Relaxed structures: Ag(111) on KMgF3(110) (cubic perovskite structure)

The metal film is strained to fit the substrate, and the learned potential PET-MAD placed it. DFT then relaxed the substrate's upper half and the film's two nearest planes, with the rest of the film rigid.

The substrate's slab alone (45 F, 15 K and 15 Mg atoms), relaxed in r2SCAN+rVV10:
75
Lattice="-5.6033 0 0 0 -19.8106 0 0 0 28.5739" pbc="T T F"
F -1.379 -17.832 5.5
F -1.379 -13.869 5.5
F -1.379 -9.907 5.5
F -1.379 -5.945 5.5
F -1.379 -1.983 5.5
K -0.12 -15.851 6.448
K -0.12 -11.889 6.448
K -0.12 -7.927 6.448
K -0.12 -3.965 6.448
K -0.12 -0.002 6.448
F -2.992 -15.85 6.668
F -2.992 -11.888 6.668
F -2.992 -7.926 6.668
F -2.992 -3.963 6.668
F -2.992 -0.001 6.668
Mg -2.749 -17.831 6.76
Mg -2.749 -13.869 6.76
Mg -2.749 -9.907 6.76
Mg -2.749 -5.945 6.76
Mg -2.749 -1.982 6.76
F -4.391 -17.831 7.838
F -4.391 -13.868 7.838
F -4.391 -9.906 7.838
F -4.391 -5.944 7.838
F -4.391 -1.982 7.838
F -1.559 -17.83 8.272
F -1.559 -13.868 8.272
F -1.559 -9.906 8.272
F -1.559 -5.944 8.272
F -1.559 -1.981 8.272
Mg 0 -17.83 9.455
K -2.802 -15.848 9.455
F 0 -15.848 9.455
Mg 0 -13.867 9.455
K -2.802 -11.886 9.455
F 0 -11.886 9.455
Mg 0 -9.905 9.455
K -2.802 -7.924 9.455
F 0 -7.924 9.455
Mg 0 -5.943 9.455
K -2.802 -3.962 9.455
F 0 -3.962 9.455
Mg 0 -1.981 9.455
K -2.802 0 9.455
F 0 0 9.455
F -4.044 -17.83 10.638
F -4.044 -13.868 10.638
F -4.044 -9.906 10.638
F -4.044 -5.944 10.638
F -4.044 -1.981 10.638
F -1.213 -17.831 11.072
F -1.213 -13.868 11.072
F -1.213 -9.906 11.072
F -1.213 -5.944 11.072
F -1.213 -1.982 11.072
Mg -2.856 -17.831 12.15
F -2.613 -15.85 12.241
Mg -2.856 -13.869 12.15
F -2.613 -11.887 12.241
Mg -2.856 -9.906 12.15
F -2.613 -7.925 12.241
Mg -2.856 -5.944 12.15
F -2.613 -3.963 12.241
Mg -2.856 -1.982 12.15
F -2.613 -0.001 12.241
K -5.484 -15.85 12.459
K -5.484 -11.888 12.459
K -5.484 -7.926 12.459
K -5.484 -3.964 12.459
K -5.484 -0.002 12.459
F -4.225 -17.831 13.409
F -4.225 -13.869 13.409
F -4.225 -9.907 13.409
F -4.225 -5.945 13.409
F -4.225 -1.983 13.409

The strained film alone (64 Ag atoms), relaxed in r2SCAN+rVV10:
64
Lattice="-5.6033 0 0 0 -19.8106 0 0 0 28.5739" pbc="T T F"
Ag -4.807 -18.781 15.584
Ag -2.006 -18.781 15.584
Ag -3.406 -16.305 15.584
Ag -0.605 -16.305 15.584
Ag -4.807 -13.829 15.584
Ag -2.006 -13.829 15.584
Ag -3.406 -11.352 15.584
Ag -0.605 -11.352 15.584
Ag -4.807 -8.876 15.584
Ag -2.006 -8.876 15.584
Ag -3.406 -6.4 15.584
Ag -0.605 -6.4 15.584
Ag -4.807 -3.924 15.584
Ag -2.006 -3.924 15.584
Ag -3.406 -1.447 15.584
Ag -0.605 -1.447 15.584
Ag -3.406 -19.63 17.975
Ag -0.604 -19.63 17.975
Ag -4.807 -17.154 17.975
Ag -2.005 -17.154 17.975
Ag -3.406 -14.677 17.975
Ag -0.604 -14.677 17.975
Ag -4.807 -12.201 17.975
Ag -2.005 -12.201 17.975
Ag -3.406 -9.725 17.975
Ag -0.604 -9.725 17.975
Ag -4.807 -7.248 17.975
Ag -2.005 -7.248 17.975
Ag -3.406 -4.772 17.975
Ag -0.604 -4.772 17.975
Ag -4.807 -2.296 17.975
Ag -2.005 -2.296 17.975
Ag -3.403 -18 20.34
Ag -0.602 -18 20.34
Ag -4.804 -15.523 20.34
Ag -2.003 -15.523 20.34
Ag -3.403 -13.047 20.34
Ag -0.602 -13.047 20.34
Ag -4.804 -10.571 20.34
Ag -2.003 -10.571 20.34
Ag -3.403 -8.094 20.34
Ag -0.602 -8.094 20.34
Ag -4.804 -5.618 20.34
Ag -2.003 -5.618 20.34
Ag -3.403 -3.142 20.34
Ag -0.602 -3.142 20.34
Ag -4.804 -0.665 20.34
Ag -2.003 -0.665 20.34
Ag -4.804 -18.825 22.693
Ag -2.003 -18.825 22.693
Ag -3.403 -16.349 22.693
Ag -0.602 -16.349 22.693
Ag -4.804 -13.872 22.693
Ag -2.003 -13.872 22.693
Ag -3.403 -11.396 22.693
Ag -0.602 -11.396 22.693
Ag -4.804 -8.92 22.693
Ag -2.003 -8.92 22.693
Ag -3.403 -6.443 22.693
Ag -0.602 -6.443 22.693
Ag -4.804 -3.967 22.693
Ag -2.003 -3.967 22.693
Ag -3.403 -1.491 22.693
Ag -0.602 -1.491 22.693
